Relaxed structures from a DFT study of these cases:
- tetrakis(dimethylamido)hafnium adsorbed on a full inhibitor layer of butanoic acid (bound by nPrCOOH → C4H7O2* + ½ H2; 6.3 per nm²) on bare Ru(0001)
- the reaction Hf(NMe2)4 → C8H23HfN4* + H* (by C-H scission; Hf(NMe2)4 = tetrakis(dimethylamido)hafnium) at a full inhibitor layer of butanoic acid (bound by nPrCOOH → C4H7O2* + ½ H2; 6.3 per nm²) on bare Ru(0001)
- the reaction Hf(NMe2)4 → Hf(NMe2)3* + NMe2* (Hf(NMe2)4 = tetrakis(dimethylamido)hafnium) at a full inhibitor layer of butanoic acid (bound by nPrCOOH → C4H7O2* + ½ H2; 6.3 per nm²) on bare Ru(0001)
- the reaction [C4H7O2]* + Hf(NMe2)4 → NMe2* + [C4H7O2]Hf(NMe2)3* (Hf(NMe2)4 = tetrakis(dimethylamido)hafnium) at a full inhibitor layer of butanoic acid (bound by nPrCOOH → C4H7O2* + ½ H2; 6.3 per nm²) on bare Ru(0001)
- tetrakis(dimethylamido)hafnium adsorbed on a full inhibitor layer of butanoic acid (bound by nPrCOOH → C4H7O2* + ½ H2; 6.3 per nm²), less one molecule per cell, on bare Ru(0001)
- the reaction Hf(NMe2)4 → C8H23HfN4* + H* (by C-H scission; Hf(NMe2)4 = tetrakis(dimethylamido)hafnium) at a full inhibitor layer of butanoic acid (bound by nPrCOOH → C4H7O2* + ½ H2; 6.3 per nm²), less one molecule per cell, on bare Ru(0001)
- the reaction Hf(NMe2)4 → Hf(NMe2)3* + NMe2* (Hf(NMe2)4 = tetrakis(dimethylamido)hafnium) at a full inhibitor layer of butanoic acid (bound by nPrCOOH → C4H7O2* + ½ H2; 6.3 per nm²), less one molecule per cell, on bare Ru(0001)
- the reaction [C4H7O2]* + Hf(NMe2)4 → NMe2* + [C4H7O2]Hf(NMe2)3* (Hf(NMe2)4 = tetrakis(dimethylamido)hafnium) at a full inhibitor layer of butanoic acid (bound by nPrCOOH → C4H7O2* + ½ H2; 6.3 per nm²), less one molecule per cell, on bare Ru(0001)

They can include metastable forms and reference structures, such as a clean host or a free molecule. Learned potentials proposed many of the starting structures, and made any amorphous part.

A slab (C44H87HfN4O18Ru100, net moment 0.7 μB), relaxed in r2SCAN+rVV10 with the first 50 atoms held:
254
Lattice="13.485 0 0 -6.7425 11.6784 0 0 0 32.5" pbc="T T F"
Ru 0 1.557 6
Ru 2.697 1.557 6
Ru 5.394 1.557 6
Ru 8.091 1.557 6
Ru 10.788 1.557 6
Ru -1.349 3.893 6
Ru 1.348 3.893 6
Ru 4.045 3.893 6
Ru 6.742 3.893 6
Ru 9.439 3.893 6
Ru -2.697 6.229 6
Ru 0 6.229 6
Ru 2.697 6.229 6
Ru 5.394 6.229 6
Ru 8.091 6.229 6
Ru -4.046 8.564 6
Ru -1.349 8.564 6
Ru 1.348 8.564 6
Ru 4.045 8.564 6
Ru 6.742 8.564 6
Ru -5.394 10.9 6
Ru -2.697 10.9 6
Ru 0 10.9 6
Ru 2.697 10.9 6
Ru 5.394 10.9 6
Ru 1.348 0.779 8.126
Ru 4.045 0.779 8.126
Ru 6.742 0.779 8.126
Ru 9.439 0.779 8.126
Ru 12.136 0.779 8.126
Ru 0 3.114 8.126
Ru 2.697 3.114 8.126
Ru 5.394 3.114 8.126
Ru 8.091 3.114 8.126
Ru 10.788 3.114 8.126
Ru -1.349 5.45 8.126
Ru 1.348 5.45 8.126
Ru 4.045 5.45 8.126
Ru 6.742 5.45 8.126
Ru 9.439 5.45 8.126
Ru -2.697 7.786 8.126
Ru 0 7.786 8.126
Ru 2.697 7.786 8.126
Ru 5.394 7.786 8.126
Ru 8.091 7.786 8.126
Ru -4.046 10.121 8.126
Ru -1.349 10.121 8.126
Ru 1.348 10.121 8.126
Ru 4.045 10.121 8.126
Ru 6.742 10.121 8.126
Ru 0.009 1.561 10.247
Ru 8.08 1.559 10.249
Ru 9.438 3.896 10.247
Ru 4.045 8.564 10.248
Ru 2.694 1.562 10.252
Ru 5.401 1.554 10.258
Ru 10.789 1.559 10.258
Ru -1.342 3.889 10.258
Ru 1.346 3.887 10.264
Ru 4.045 3.895 10.256
Ru 6.749 3.894 10.26
Ru -2.699 6.23 10.251
Ru 0.009 6.228 10.256
Ru 2.696 6.232 10.255
Ru 5.399 6.227 10.262
Ru 8.085 6.224 10.263
Ru -4.049 8.567 10.252
Ru -1.342 8.563 10.258
Ru 1.347 8.562 10.264
Ru 6.747 8.564 10.26
Ru -5.399 10.896 10.26
Ru -2.699 10.9 10.256
Ru 0.005 10.901 10.261
Ru 2.696 10.899 10.256
Ru 5.397 10.892 10.256
Ru 1.341 0.762 12.297
Ru 4.042 0.773 12.259
Ru 6.761 0.787 12.322
Ru 9.468 0.783 12.283
Ru 12.101 0.8 12.28
Ru -0.007 3.118 12.324
Ru 2.725 3.1 12.306
Ru 5.377 3.125 12.294
Ru 8.111 3.088 12.3
Ru 10.792 3.088 12.268
Ru 1.353 5.43 12.301
Ru 9.465 5.433 12.293
Ru -1.373 5.467 12.284
Ru 4.044 5.451 12.263
Ru 6.748 5.464 12.324
Ru -2.7 7.783 12.258
Ru 0.006 7.798 12.313
Ru 2.724 7.782 12.308
Ru 5.364 7.812 12.306
Ru 8.092 7.765 12.3
Ru -4.031 10.112 12.3
Ru -1.382 10.139 12.3
Ru 1.348 10.108 12.306
Ru 4.04 10.149 12.284
Ru 6.741 10.138 12.311
H 10.771 0.024 13.417
O 1.196 0.608 14.359
O 6.93 0.969 14.419
O 8.141 2.864 14.364
O 2.968 2.959 14.404
O 5.202 3.192 14.381
O 0.08 3.343 14.402
O 1.289 5.243 14.36
O 9.685 5.315 14.38
O -1.575 5.602 14.362
O 6.829 5.675 14.416
O 8.031 7.578 14.355
O 2.934 7.716 14.401
O 0.075 8.009 14.392
O 5.16 7.968 14.408
O 1.256 9.927 14.368
O -3.85 10.025 14.393
O -1.618 10.266 14.396
O 6.725 10.394 14.398
C -2.688 5.489 14.945
C 0.645 8.988 14.95
C -6.186 11.371 14.95
C 7.529 1.937 14.964
C 4.089 3.088 14.968
C 0.661 4.321 14.951
C 7.414 6.654 14.957
C 4.045 7.844 14.985
C -2.739 10.173 14.971
H -1.861 7.632 16.201
H 4.831 0.615 16.296
H 4.945 5.174 16.267
H 3.089 0.603 16.423
H 1.238 1.788 16.382
C -2.679 5.675 16.433
H -3.595 7.613 16.365
C 7.573 1.989 16.473
C 4.111 3.224 16.464
C 0.629 4.398 16.456
H 3.211 5.158 16.459
H 1.561 6.307 16.549
C 7.404 6.757 16.464
C 4.026 7.815 16.494
H 6.521 8.691 16.499
H 8.235 8.723 16.495
C 0.613 9.048 16.456
C -2.752 10.338 16.465
H -0.139 11.035 16.543
C -6.266 11.486 16.454
H -0.477 1.717 16.595
H 8.537 3.877 16.643
H 6.809 3.979 16.635
H -0.152 6.38 16.612
H 1.579 10.945 16.636
C 3.996 0.141 16.821
H 8.462 1.427 16.784
H 1.483 3.823 16.826
H -0.258 3.87 16.816
C 4.132 4.702 16.825
H -1.783 5.213 16.843
H 8.291 6.237 16.835
C -2.68 7.166 16.756
H 3.158 7.231 16.795
H 4.911 7.283 16.835
H -0.278 8.531 16.811
H 1.458 8.459 16.822
H 3.148 9.761 16.825
H 6.344 10.936 16.799
C 0.457 1.251 16.92
H 6.717 1.44 16.871
H 3.232 2.741 16.894
H 5.003 2.737 16.859
H 9.939 5.188 16.878
H 6.554 6.195 16.856
C 7.387 8.2 16.939
H -3.637 9.854 16.879
H -1.871 9.858 16.889
H -5.395 10.964 16.863
H 10.869 2.928 17.044
C 7.641 3.396 17.035
C 0.697 5.813 16.991
H 4.881 9.722 17.01
C 0.67 10.461 16.995
H 10.868 0.757 17.078
C 3.97 9.158 17.212
C 11.008 2.978 18.119
C 10.742 0.623 18.156
H 9.73 0.243 18.335
C 4.111 0.347 18.325
C 4.296 4.908 18.324
C -2.542 7.398 18.253
C 0.633 1.388 18.421
C 0.755 5.841 18.51
C 7.394 8.325 18.454
H -2.689 8.444 18.527
C 0.598 10.497 18.512
H 4.705 11.54 18.491
H 3.978 1.392 18.609
C 7.637 3.395 18.557
H 11.164 3.939 18.59
H 5.3 4.631 18.647
H 4.122 5.945 18.618
H -1.552 7.097 18.602
H 5.087 0.025 18.687
H 1.618 1.041 18.737
H 0.52 2.428 18.744
C 3.811 8.901 18.708
H -3.278 6.805 18.804
H 7.199 9.355 18.773
N 10.97 1.87 18.871
H 6.723 2.936 18.949
H 3.591 4.283 18.881
H -0.103 5.315 18.943
H 1.654 5.343 18.88
H 0.753 6.863 18.901
H 6.631 7.687 18.909
H 8.355 8.024 18.876
H 2.913 8.308 18.903
H -0.298 9.986 18.88
H -3.385 11.435 18.856
H 0.571 11.524 18.884
H -0.108 0.792 18.959
H 8.484 2.83 18.954
H 7.696 4.411 18.961
H 1.457 9.998 18.964
H 4.661 8.336 19.094
H 3.736 9.82 19.291
H -1.766 5.509 20.501
H 9.049 0.126 20.646
H 7.622 1.156 20.754
H 10.287 4.506 20.765
Hf 11.206 1.939 20.984
H -6.178 11.162 20.986
H 0.52 1.23 21.209
C -2.243 4.821 21.211
C 8.5 0.802 21.313
H 0.44 4.706 21.376
N -1.398 3.674 21.504
H 5.259 9.836 21.478
C 0.134 0.284 21.604
N 12.167 0.259 21.578
N 9.337 1.902 21.745
H 7.77 3.291 22.015
C -0.128 4.07 22.07
H -2.486 5.391 22.119
H 3.818 10.677 22.073
C 4.909 10.683 22.084
H 8.14 0.201 22.161
H 0.481 3.196 22.304
H 0.52 0.165 22.626
C 8.612 2.845 22.565
H 9.267 3.651 22.899
H -0.265 4.64 23
H 5.235 10.503 23.118
H 8.196 2.36 23.46
